Relaxed point defects in LaIrO3 (Pnma)

Each is one defect in a periodic cell, named by the atoms that it adds and removes. Nearby atoms may have rearranged, and its site needn't be the most stable one. Unless it was free, the lattice is the bulk crystal's, which may come from another functional.

One O vacancy (Ir16La16O47), relaxed in r2SCAN:
79
Lattice="0 0 10.8929 -5.8969 7.928 5.4464 0 -15.8561 -10.8929" pbc="T T T"
O -0.177 -13.874 -8.753
Ir -0.006 -15.842 -8.175
Ir -0.006 -11.906 -8.175
O -1.167 -12.268 -6.452
O -2.813 -9.836 -5.904
Ir -2.942 -11.857 -5.434
La -0.425 -9.873 -5.324
O -4.73 -8.201 -4.445
O -1.768 -11.439 -3.734
O -1.788 -8.216 -3.74
O -0.21 -13.874 -3.296
O -0.154 -5.946 -3.26
La -3.367 -9.854 -2.873
Ir -0.004 -11.895 -2.724
La -2.529 -5.946 -2.648
O -4.116 -7.513 -1.72
O -4.116 -4.379 -1.72
O -1.19 -12.308 -1.033
O -1.181 -7.503 -1.021
O -1.181 -4.389 -1.021
O -2.759 -9.913 -0.591
O -2.759 -1.979 -0.591
La -5.484 -5.946 -0.118
Ir -2.953 -7.933 -0.009
Ir -2.953 -3.959 -0.009
Ir -2.956 -0.005 0.002
La -0.42 -9.95 0.131
La -0.42 -1.942 0.131
O -3.151 -5.946 0.551
O -4.729 -8.355 1.023
O -4.729 -3.537 1.023
O -4.72 -0.414 1.043
O -1.796 -11.49 1.716
O -1.776 -8.347 1.69
O -1.776 -3.545 1.69
O -1.796 -0.402 1.716
O -0.123 -5.946 2.129
La -3.358 -9.891 2.668
La -3.358 -2.001 2.668
Ir -5.893 0.007 2.743
Ir -5.893 3.957 2.743
La -2.492 -5.946 2.815
La -2.528 1.982 2.853
O -5.723 -1.984 3.301
O -4.093 -7.493 3.716
O -4.093 -4.399 3.716
O -4.101 0.378 3.755
O -4.101 3.586 3.755
O -1.131 -7.508 4.438
O -1.131 -4.384 4.438
O -1.167 0.376 4.441
O -2.813 -2.056 4.989
La -5.496 -5.946 5.279
La -5.47 1.982 5.302
Ir -2.939 -7.673 5.476
Ir -2.939 -4.219 5.476
Ir -2.942 -0.035 5.459
La -0.425 -2.019 5.569
O -3.1 1.982 5.966
O -4.73 -3.691 6.448
O -4.726 -0.444 6.468
O -4.726 4.408 6.468
O -1.788 -3.676 7.153
O -1.768 -0.453 7.159
La -3.367 -2.038 8.02
Ir -5.887 -0.003 8.157
Ir -0.004 0.003 8.169
Ir -5.887 3.968 8.157
La -2.561 1.982 8.267
O -5.723 -1.988 8.73
O -5.723 5.952 8.73
O -4.112 0.391 9.18
O -4.112 3.573 9.18
O -1.19 0.416 9.86
La -5.473 1.982 10.792
Ir -2.956 3.969 10.895
O -3.124 1.982 11.475
O -4.72 4.378 11.935
O -5.723 5.948 14.194
